Relaxed structures from a DFT study of Sb on Si's site at the perfect screw dislocation in Si (Fd-3m)

They can include metastable forms and reference structures, such as a clean host or a free molecule. Learned potentials proposed many of the starting structures, and made any amorphous part.

The defect in the dipole's cell (SbSi575, charge +1), relaxed in r2SCAN:
576
Lattice="20.3435 -18.8596 1.9249 19.8426 18.8596 -1.9245 0 0 15.3992" pbc="T T T"
Si 28.89 9.816 -0.953
Si 13.288 8.961 -0.692
Si 26.655 9.079 -0.73
Si 13.28 6.606 -0.627
Si 15.507 9.768 -0.552
Si 24.413 13.01 -0.571
Si 17.764 5.876 -0.46
Si 24.437 5.93 -0.528
Si 19.975 9.039 -0.491
Si 22.196 9.845 -0.532
Si 15.511 12.125 -0.521
Si 22.191 12.203 -0.481
Si 19.982 6.683 -0.448
Si 17.727 12.931 -0.442
Si 17.79 3.522 -0.321
Si 17.709 15.286 -0.311
Si 19.918 16.105 -0.288
Si 13.569 -0.452 0.048
Si 15.733 0.364 -0.03
Si 39.064 0.386 0.014
Si 19.853 18.456 -0.041
Si 5.598 0.441 0.082
Si 28.783 0.534 0.289
Si 24.603 -3.515 0.374
Si 13.502 -2.811 0.358
Si 5.487 2.785 0.358
Si 34.527 3.472 0.394
Si 26.81 -2.692 0.475
Si 32.307 2.652 0.518
Si 11.318 -3.702 0.643
Si 7.719 3.508 0.607
Si 11.306 -6.02 0.719
Si 7.711 5.883 0.701
Si 29.137 -6.684 0.82
Si 30.014 6.673 0.85
Si 30.022 9.032 0.924
Si 9.055 -6.685 1.046
Si 9.926 6.65 1.048
Si 9.926 9.014 0.966
Si 31.442 -3.603 1.112
Si 31.367 -5.959 1.164
Si 27.744 3.697 1.246
Si 27.761 6.014 1.173
Si 12.163 9.753 1.19
Si 25.546 9.851 1.243
Si 12.204 2.678 1.349
Si 14.411 5.843 1.345
Si 25.546 12.215 1.304
Si 6.764 -2.664 1.38
Si 16.633 6.644 1.439
Si 23.323 6.709 1.408
Si 16.629 9 1.39
Si 23.319 9.066 1.376
Si 18.849 9.805 1.434
Si 14.39 12.906 1.394
Si 4.547 -3.487 1.503
Si 33.62 -2.8 1.517
Si 25.563 2.801 1.532
Si 14.425 3.485 1.491
Si 21.104 5.904 1.484
Si 18.842 12.16 1.477
Si 21.059 12.967 1.467
Si 10.285 -0.549 1.602
Si 18.914 2.736 1.638
Si 21.125 3.548 1.617
Si 21.033 15.321 1.608
Si 33.47 -0.456 1.81
Si 25.49 0.441 1.841
Si 23.327 -0.38 1.915
Si 2.2 0.416 1.909
Si 12.404 0.354 1.882
Si 18.985 0.386 1.903
Si 35.7 0.359 1.917
Si 16.779 -0.432 1.953
Si 6.677 -0.339 2.029
Si 19.159 -16.122 2.183
Si 21.37 -15.308 2.203
Si 21.267 -3.542 2.203
Si 16.828 -2.784 2.183
Si 23.475 -2.722 2.246
Si 21.345 -12.954 2.333
Si 19.083 -6.702 2.336
Si 21.301 -5.896 2.344
Si 14.617 -3.589 2.289
Si 35.657 2.705 2.269
Si 4.363 3.574 2.285
Si 16.882 -12.221 2.374
Si 23.564 -12.154 2.406
Si 16.873 -9.862 2.424
Si 23.557 -9.798 2.437
Si 19.094 -9.059 2.38
Si 14.63 -5.944 2.419
Si 14.658 -13.024 2.467
Si 25.765 -6.647 2.504
Si 27.849 -3.556 2.524
Si 10.154 -2.773 2.511
Si 12.413 -9.09 2.624
Si 25.776 -8.999 2.573
Si 12.416 -6.741 2.631
Si 31.153 3.484 2.564
Si 28.007 -5.907 2.687
Si 8.814 2.868 2.654
Si 31.152 5.85 2.7
Si 28.776 0.594 2.821
Si 8.711 0.562 2.931
Si 28.893 9.83 2.903
Si 7.935 -5.866 3.037
Si 11.06 5.849 3.041
Si 32.52 -6.755 3.107
Si 28.896 2.896 3.091
Si 26.663 9.076 3.148
Si 7.947 -3.498 3.155
Sb 30.243 -2.75 3.217
Si 11.061 3.482 3.182
Si 13.285 6.632 3.229
Si 26.66 6.719 3.162
Si 13.281 8.994 3.166
Si 24.438 5.934 3.331
Si 15.507 9.777 3.299
Si 22.193 9.838 3.315
Si 15.505 12.133 3.333
Si 24.41 12.999 3.267
Si 34.722 -3.6 3.449
Si 17.758 5.868 3.387
Si 19.977 6.676 3.398
Si 19.972 9.033 3.356
Si 22.189 12.195 3.365
Si 17.722 12.94 3.41
Si 3.398 -2.718 3.485
Si 15.564 2.697 3.473
Si 17.779 3.512 3.525
Si 24.452 3.58 3.457
Si 17.7 15.296 3.544
Si 36.933 -2.784 3.553
Si 22.243 2.768 3.563
Si 19.91 16.108 3.566
Si 26.755 -0.335 3.714
Si 3.243 -0.378 3.823
Si 36.877 -0.431 3.79
Si 15.604 0.355 3.827
Si 22.286 0.418 3.831
Si 39.084 0.385 3.838
Si 19.834 18.458 3.833
Si 13.379 -0.459 3.929
Si 20.097 -0.403 3.857
Si 5.408 0.436 3.9
Si 32.536 0.387 3.874
Si 22.496 -16.094 4.102
Si 18.033 -15.346 4.142
Si 17.946 -3.57 4.123
Si 20.156 -2.754 4.101
Si 24.606 -3.49 4.241
Si 13.488 -2.803 4.207
Si 5.474 2.795 4.21
Si 18.007 -12.988 4.278
Si 24.687 -12.932 4.334
Si 20.227 -12.182 4.267
Si 20.218 -9.824 4.307
Si 22.44 -9.021 4.348
Si 15.753 -6.727 4.331
Si 22.431 -6.662 4.295
Si 17.97 -5.925 4.255
Si 30.376 -0.345 4.251
Si 34.533 3.501 4.258
Si 13.54 -12.241 4.438
Si 15.756 -9.083 4.365
Si 24.653 -5.853 4.39
Si 26.819 -2.66 4.364
Si 32.31 2.708 4.403
Si 26.911 -12.152 4.504
Si 13.538 -9.887 4.502
Si 26.909 -9.797 4.516
Si 11.257 -3.526 4.458
Si 7.658 3.684 4.493
Si 11.265 -5.9 4.555
Si 7.67 6.003 4.567
Si 29.14 -6.686 4.693
Si 30.019 6.654 4.693
Si 29.14 -9.047 4.761
Si 9.931 9.024 4.82
Si 30.02 9.018 4.767
Si 9.05 -6.667 4.904
Si 9.922 6.665 4.892
Si 31.405 -6.055 5.026
Si 27.802 5.893 5.042
Si 27.806 3.52 5.143
Si 12.163 9.764 5.072
Si 25.531 9.874 5.091
Si 6.774 -2.696 5.199
Si 12.214 2.648 5.226
Si 14.411 5.83 5.192
Si 16.63 8.998 5.238
Si 23.314 9.067 5.226
Si 25.532 12.227 5.157
Si 31.512 -3.753 5.25
Si 4.553 -3.503 5.34
Si 14.433 3.468 5.344
Si 21.097 5.907 5.332
Si 16.633 6.639 5.289
Si 23.314 6.711 5.259
Si 18.852 9.804 5.281
Si 18.847 12.161 5.323
Si 14.391 12.909 5.256
Si 21.067 12.971 5.314
Si 33.658 -2.798 5.403
Si 25.577 2.79 5.384
Si 8.691 0.532 5.451
Si 18.906 2.736 5.483
Si 21.116 3.553 5.463
Si 21.044 15.328 5.452
Si 6.573 -0.372 5.733
Si 33.675 -0.439 5.715
Si 18.965 0.385 5.728
Si 25.683 0.446 5.665
Si 16.776 -0.435 5.755
Si 23.458 -0.372 5.759
Si 2.198 0.415 5.808
Si 35.842 0.368 5.778
Si 12.3 0.323 5.875
Si 19.167 -16.124 6.028
Si 21.379 -15.314 6.049
Si 16.821 -2.785 6.024
Si 14.611 -3.594 6.133
Si 21.277 -3.531 6.061
Si 23.489 -2.714 6.116
Si 35.682 2.708 6.114
Si 4.359 3.574 6.14
Si 21.354 -12.958 6.18
Si 16.888 -12.207 6.228
Si 19.099 -9.05 6.233
Si 19.089 -6.694 6.19
Si 21.308 -5.887 6.198
Si 14.666 -13.004 6.328
Si 23.573 -12.156 6.256
Si 16.878 -9.851 6.276
Si 23.564 -9.799 6.286
Si 14.629 -5.949 6.26
Si 12.407 -9.089 6.446
Si 25.791 -9.017 6.418
Si 12.407 -6.732 6.432
Si 25.78 -6.655 6.352
Si 28.003 -3.506 6.396
Si 8.822 2.754 6.36
Si 31.126 3.49 6.449
Si 28.005 -5.871 6.544
Si 10.163 -2.883 6.504
Si 31.137 5.858 6.56
Si 30.374 -0.555 6.731
Si 28.89 9.816 6.747
Si 10.267 -0.577 6.78
Si 7.918 -5.862 6.896
Si 11.043 5.844 6.883
Si 32.514 -6.743 7.017
Si 7.917 -3.497 7.034
Si 30.243 -2.869 6.966
Si 11.03 3.476 7.003
Si 26.651 6.731 6.965
Si 13.29 8.957 7.012
Si 26.655 9.078 6.97
Si 28.916 2.766 7.088
Si 13.281 6.603 7.074
Si 15.508 9.768 7.149
Si 24.414 13.01 7.128
Si 17.764 5.875 7.239
Si 24.437 5.929 7.172
Si 19.975 9.039 7.208
Si 22.196 9.845 7.167
Si 15.511 12.126 7.183
Si 22.191 12.203 7.218
Si 34.741 -3.597 7.328
Si 3.418 -2.72 7.326
Si 15.581 2.704 7.331
Si 24.447 3.574 7.302
Si 19.982 6.683 7.251
Si 17.729 12.932 7.258
Si 36.943 -2.78 7.424
Si 22.235 2.768 7.403
Si 17.79 3.522 7.378
Si 17.717 15.286 7.396
Si 19.924 16.105 7.414
Si 32.416 0.34 7.593
Si 22.283 0.416 7.633
Si 13.569 -0.453 7.747
Si 3.374 -0.376 7.681
Si 20.077 -0.403 7.682
Si 26.663 -0.368 7.709
Si 36.882 -0.431 7.692
Si 15.733 0.363 7.669
Si 39.07 0.389 7.714
Si 19.857 18.457 7.66
Si 5.598 0.441 7.78
Si 20.146 -2.753 7.948
Si 22.491 -16.091 7.963
Si 18.048 -15.335 7.988
Si 17.936 -3.565 7.971
Si 28.772 0.55 8.018
Si 18.016 -12.982 8.126
Si 20.234 -12.178 8.113
Si 22.434 -6.664 8.145
Si 17.963 -5.921 8.104
Si 24.639 -3.506 8.089
Si 13.501 -2.811 8.057
Si 5.487 2.785 8.057
Si 34.533 3.478 8.097
Si 24.69 -12.93 8.193
Si 20.223 -9.823 8.155
Si 15.752 -9.08 8.216
Si 22.443 -9.02 8.196
Si 15.744 -6.724 8.183
Si 24.656 -5.863 8.237
Si 26.86 -2.693 8.228
Si 32.313 2.663 8.226
Si 13.527 -12.226 8.292
Si 11.317 -3.702 8.343
Si 7.719 3.508 8.306
Si 26.905 -12.13 8.402
Si 13.524 -9.862 8.351
Si 26.908 -9.779 8.393
Si 11.306 -6.021 8.418
Si 7.711 5.882 8.4
Si 29.145 -6.673 8.535
Si 29.144 -9.037 8.613
Si 30.014 6.674 8.552
Si 30.022 9.032 8.624
Si 9.055 -6.685 8.745
Si 9.926 6.649 8.746
Si 9.927 9.013 8.665
Si 31.359 -5.902 8.883
Si 27.762 6.011 8.876
Si 12.163 9.756 8.887
Si 25.546 9.851 8.943
Si 31.359 -3.524 8.994
Si 12.204 2.677 9.048
Si 27.748 3.693 8.955
Si 14.412 5.839 9.044
Si 25.546 12.215 9.003
Si 6.765 -2.664 9.079
Si 16.634 6.642 9.139
Si 23.323 6.709 9.107
Si 16.63 8.998 9.089
Si 23.319 9.066 9.075
Si 18.85 9.804 9.133
Si 14.384 12.91 9.093
Si 4.547 -3.487 9.201
Si 33.593 -2.799 9.238
Si 25.564 2.797 9.232
Si 14.425 3.483 9.191
Si 21.104 5.904 9.183
Si 18.844 12.159 9.177
Si 21.061 12.967 9.167
Si 10.285 -0.55 9.301
Si 18.914 2.736 9.337
Si 21.125 3.548 9.316
Si 21.038 15.321 9.308
Si 33.491 -0.456 9.53
Si 25.494 0.438 9.541
Si 23.33 -0.381 9.615
Si 2.202 0.417 9.609
Si 12.404 0.353 9.581
Si 18.985 0.386 9.602
Si 35.712 0.364 9.62
Si 16.779 -0.431 9.652
Si 6.677 -0.34 9.728
Si 19.162 -16.119 9.884
Si 21.373 -15.304 9.903
Si 21.272 -3.541 9.903
Si 16.825 -2.784 9.883
Si 23.483 -2.723 9.947
Si 21.349 -12.95 10.033
Si 19.085 -6.701 10.035
Si 21.303 -5.895 10.044
Si 14.615 -3.589 9.988
Si 35.661 2.707 9.971
Si 4.363 3.574 9.984
Si 16.885 -12.217 10.074
Si 23.567 -12.148 10.106
Si 16.875 -9.86 10.124
Si 23.565 -9.791 10.137
Si 19.097 -9.057 10.079
Si 14.63 -5.943 10.119
Si 14.661 -13.019 10.167
Si 25.787 -6.629 10.207
Si 10.154 -2.773 10.21
Si 12.414 -9.089 10.324
Si 25.784 -8.985 10.273
Si 12.415 -6.741 10.33
Si 28.039 -3.496 10.271
Si 31.153 3.488 10.268
Si 28.024 -5.864 10.394
Si 8.813 2.867 10.353
Si 31.153 5.852 10.401
Si 28.795 0.572 10.526
Si 8.711 0.561 10.63
Si 28.893 9.83 10.603
Si 7.935 -5.866 10.737
Si 11.06 5.847 10.739
Si 32.514 -6.753 10.802
Si 28.904 2.877 10.795
Si 26.662 9.076 10.848
Si 7.947 -3.498 10.855
Si 30.243 -2.764 10.923
Si 11.061 3.481 10.881
Si 13.285 6.627 10.926
Si 26.66 6.72 10.862
Si 13.283 8.988 10.858
Si 24.438 5.935 11.03
Si 15.508 9.776 10.997
Si 22.193 9.838 11.015
Si 15.505 12.132 11.028
Si 24.411 13 10.967
Si 17.758 5.868 11.087
Si 19.977 6.676 11.097
Si 19.973 9.032 11.056
Si 22.19 12.195 11.065
Si 17.723 12.938 11.109
Si 34.723 -3.594 11.151
Si 3.401 -2.718 11.184
Si 15.564 2.697 11.173
Si 17.779 3.512 11.224
Si 24.452 3.581 11.155
Si 17.706 15.294 11.24
Si 36.934 -2.785 11.255
Si 22.242 2.769 11.262
Si 19.915 16.108 11.265
Si 26.761 -0.337 11.414
Si 3.244 -0.378 11.524
Si 36.883 -0.432 11.492
Si 15.604 0.355 11.527
Si 22.286 0.419 11.528
Si 39.088 0.386 11.54
Si 19.835 18.457 11.535
Si 13.379 -0.459 11.629
Si 20.097 -0.402 11.555
Si 5.409 0.436 11.6
Si 32.501 0.36 11.568
Si 22.497 -16.093 11.802
Si 18.036 -15.343 11.842
Si 17.944 -3.57 11.821
Si 20.153 -2.754 11.795
Si 30.38 -0.543 11.837
Si 24.627 -3.49 11.932
Si 13.488 -2.803 11.907
Si 5.473 2.794 11.909
Si 18.008 -12.987 11.978
Si 24.688 -12.932 12.033
Si 20.229 -12.18 11.967
Si 20.219 -9.823 12.006
Si 22.441 -9.019 12.046
Si 15.752 -6.727 12.031
Si 22.433 -6.661 11.993
Si 17.969 -5.925 11.954
Si 26.846 -2.666 12.042
Si 34.522 3.489 11.957
Si 13.54 -12.24 12.138
Si 15.757 -9.083 12.064
Si 24.655 -5.852 12.085
Si 32.3 2.685 12.099
Si 26.911 -12.152 12.203
Si 13.538 -9.887 12.202
Si 26.91 -9.798 12.213
Si 11.257 -3.526 12.158
Si 7.658 3.683 12.193
Si 11.265 -5.9 12.255
Si 7.669 6.002 12.265
Si 29.147 -6.691 12.381
Si 30.019 6.655 12.392
Si 29.139 -9.049 12.459
Si 9.93 9.019 12.514
Si 30.019 9.018 12.467
Si 9.05 -6.666 12.604
Si 9.922 6.662 12.591
Si 31.399 -6.028 12.709
Si 27.803 5.891 12.74
Si 31.423 -3.709 12.766
Si 27.807 3.517 12.839
Si 12.163 9.757 12.759
Si 25.53 9.875 12.79
Si 6.775 -2.696 12.9
Si 12.214 2.648 12.926
Si 14.41 5.83 12.892
Si 16.63 8.997 12.937
Si 23.313 9.067 12.926
Si 25.532 12.228 12.857
Si 4.555 -3.503 13.04
Si 14.433 3.468 13.044
Si 21.096 5.907 13.032
Si 16.632 6.639 12.989
Si 23.313 6.711 12.958
Si 18.851 9.804 12.981
Si 18.847 12.161 13.022
Si 14.39 12.906 12.95
Si 21.067 12.971 13.014
Si 33.604 -2.811 13.077
Si 25.576 2.793 13.081
Si 8.691 0.532 13.151
Si 18.905 2.737 13.183
Si 21.116 3.553 13.162
Si 21.044 15.327 13.153
Si 33.668 -0.454 13.397
Si 6.573 -0.372 13.433
Si 18.965 0.385 13.428
Si 25.679 0.449 13.355
Si 16.776 -0.435 13.456
Si 23.456 -0.371 13.457
Si 2.199 0.415 13.508
Si 35.833 0.362 13.473
Si 12.3 0.323 13.575
Si 19.168 -16.124 13.728
Si 21.38 -15.315 13.749
Si 16.821 -2.785 13.723
Si 14.611 -3.595 13.833
Si 21.272 -3.533 13.753
Si 23.483 -2.715 13.794
Si 35.677 2.702 13.811
Si 4.359 3.572 13.84
Si 21.353 -12.959 13.88
Si 16.884 -12.212 13.927
Si 19.097 -9.052 13.931
Si 19.087 -6.696 13.888
Si 21.305 -5.889 13.894
Si 14.662 -13.013 14.028
Si 23.572 -12.157 13.956
Si 16.876 -9.855 13.976
Si 23.562 -9.802 13.985
Si 25.778 -6.66 14.047
Si 14.629 -5.949 13.96
Si 12.407 -9.089 14.146
Si 25.789 -9.021 14.115
Si 12.407 -6.732 14.132
Si 27.995 -3.514 14.078
Si 8.822 2.754 14.06
Si 31.123 3.485 14.142
Si 28.003 -5.878 14.229
Si 10.164 -2.883 14.204
Si 31.135 5.854 14.259
Si 30.362 -0.571 14.358
Si 10.267 -0.577 14.48
Si 7.918 -5.861 14.596
Si 30.244 -2.881 14.578
Si 11.043 5.844 14.583
Si 32.517 -6.752 14.682
Si 7.917 -3.497 14.734
Si 11.03 3.477 14.703
Si 26.65 6.732 14.661
Si 28.915 2.762 14.784
Si 34.734 -3.598 14.989
Si 3.418 -2.72 15.027
Si 15.58 2.705 15.031
Si 24.446 3.575 15
Si 36.937 -2.783 15.11
Si 22.235 2.769 15.102
Si 32.395 0.327 15.264
Si 22.282 0.416 15.331
Si 3.374 -0.377 15.381
Si 20.076 -0.403 15.382
Si 26.656 -0.356 15.403
Si 36.875 -0.434 15.387
Si 20.146 -2.753 15.644
Si 22.49 -16.092 15.663
Si 18.044 -15.339 15.687
Si 17.936 -3.566 15.669
Si 18.013 -12.985 15.825
Si 20.231 -12.182 15.812
Si 22.426 -6.67 15.842
Si 17.962 -5.922 15.803
Si 24.688 -12.932 15.893
Si 20.219 -9.827 15.854
Si 15.75 -9.082 15.915
Si 22.439 -9.025 15.894
Si 15.743 -6.725 15.882
Si 24.647 -5.872 15.928
Si 13.525 -12.23 15.991
Si 26.904 -12.134 16.101
Si 13.523 -9.865 16.05
Si 26.904 -9.784 16.09
Si 29.142 -9.047 16.31
